Relaxed crystal structures

CaYC4 (I41/amd), relaxed in r2SCAN:
{"group": "I4_1/amd", "origin": 2, "cell": {"a": 5.279, "c": 12.559}, "sites": [["Y", "4a", 0, 0.75, 0.125], ["Ca", "4b", 0, 0.25, 0.375], ["C", "8e", 0, 0.25, 0.0715], ["C", "8e", 0, 0.25, 0.1728]]}

SrLaC4 (I41/amd), relaxed in revTPSS:
{"group": "I4_1/amd", "origin": 2, "cell": {"a": 5.623, "c": 13.366}, "sites": [["La", "4a", 0, 0.75, 0.125], ["Sr", "4b", 0, 0.25, 0.375], ["C", "8e", 0, 0.25, 0.0746], ["C", "8e", 0, 0.25, 0.1703]]}

SrLaC4 (Imma), relaxed in r2SCAN:
{"group": "Imma", "cell": {"a": 6.653, "b": 5.652, "c": 11.37}, "sites": [["La", "4e", 0, 0.25, 0.8698], ["Sr", "4e", 0, 0.25, 0.3798], ["C", "8i", 0.0953, 0.25, 0.1202], ["C", "8i", 0.0958, 0.25, 0.6296]]}

SrLaC4 (P4/mmm), relaxed in r2SCAN:
{"group": "P4/mmm", "cell": {"a": 4, "c": 6.669}, "sites": [["La", "1a", 0, 0, 0], ["Sr", "1d", 0.5, 0.5, 0.5], ["C", "2g", 0, 0, 0.4052], ["C", "2h", 0.5, 0.5, 0.0955]]}

Sr3La4C14 (Immm), relaxed in r2SCAN:
{"group": "Immm", "cell": {"a": 27.966, "b": 3.994, "c": 6.652}, "sites": [["Sr", "2a", 0, 0, 0], ["Sr", "4e", 0.1429, 0, 0], ["La", "4e", 0.2843, 0, 0], ["La", "4e", 0.4288, 0, 0], ["C", "4i", 0, 0, 0.4041], ["C", "8m", 0.1428, 0, 0.4043], ["C", "8m", 0.2834, 0, 0.4039], ["C", "8m", 0.4282, 0, 0.4049]]}

Sr4La5C18 (P4/mmm), relaxed in r2SCAN:
{"group": "P4/mmm", "cell": {"a": 11.98, "c": 6.661}, "sites": [["La", "1c", 0.5, 0.5, 0], ["La", "4j", 0.1633, 0.1633, 0], ["La", "4n", 0.1669, 0.5, 0], ["La", "1b", 0, 0, 0.5], ["Sr", "4m", 0.3348, 0, 0.5], ["Sr", "4k", 0.3327, 0.3327, 0.5], ["C", "2h", 0.5, 0.5, 0.4051], ["C", "8r", 0.1643, 0.1643, 0.4048], ["C", "8t", 0.1669, 0.5, 0.405], ["C", "2g", 0, 0, 0.0977], ["C", "8s", 0.3337, 0, 0.0956], ["C", "8r", 0.3328, 0.3328, 0.0956]]}

Sr4La5C18 (C2/m), relaxed in r2SCAN:
{"group": "C2/m", "cell": {"a": 14.473, "b": 5.645, "c": 13.097, "beta": 116.77}, "sites": [["La", "2a", 0, 0, 0], ["La", "4i", 0.3375, 0, 0.1144], ["Sr", "4i", 0.6666, 0, 0.2219], ["Sr", "4i", 0, 0, 0.3324], ["La", "4i", 0.3337, 0, 0.4445], ["C", "4i", 0.4691, 0, 0.0226], ["C", "4i", 0.7991, 0, 0.1254], ["C", "4i", 0.8642, 0, 0.0845], ["C", "4i", 0.1375, 0, 0.2417], ["C", "4i", 0.2015, 0, 0.2], ["C", "4i", 0.467, 0, 0.3563], ["C", "4i", 0.531, 0, 0.3142], ["C", "4i", 0.8003, 0, 0.467], ["C", "4i", 0.8634, 0, 0.424]]}

Sr4La5C18 (C2/c), relaxed in r2SCAN:
{"group": "C2/c", "cell": {"a": 6.95, "b": 4.39, "c": 65.943, "beta": 105.22}, "sites": [["La", "8f", -0.0017, 0.1955, 0.0256], ["Sr", "8f", 0.0007, 0.8178, 0.083], ["La", "8f", 0, 0.1899, 0.1386], ["Sr", "8f", 0.0002, 0.8158, 0.1943], ["La", "4e", 0, 0.1887, 0.25], ["C", "8f", 0.2967, 0.136, 0.0054], ["C", "8f", 0.7095, 0.1402, 0.0482], ["C", "8f", 0.2863, 0.8615, 0.0597], ["C", "8f", 0.71, 0.8609, 0.1059], ["C", "8f", 0.2943, 0.1408, 0.1173], ["C", "8f", 0.7064, 0.1405, 0.1598], ["C", "8f", 0.289, 0.8617, 0.1711], ["C", "8f", 0.7111, 0.8614, 0.2174], ["C", "8f", 0.2938, 0.1404, 0.2288]]}

SrLaC4 (C2/m), relaxed in r2SCAN:
{"group": "C2/m", "cell": {"a": 7.727, "b": 4.004, "c": 8.033, "beta": 120.33}, "sites": [["La", "2a", 0, 0, 0], ["Sr", "2c", 0, 0, 0.5], ["C", "4i", 0.4003, 0, 0.1924], ["C", "4i", 0.5909, 0, 0.2879]]}

SrLaC4 (P2/c), relaxed in r2SCAN:
{"group": "P2/c", "cell": {"a": 6.996, "b": 4.387, "c": 7.303, "beta": 105.08}, "sites": [["La", "2e", 0, 0.1904, 0.25], ["Sr", "2f", 0.5, 0.6846, 0.25], ["C", "4g", 0.2824, 0.1395, 0.0499], ["C", "4g", 0.7999, 0.64, 0.0534]]}
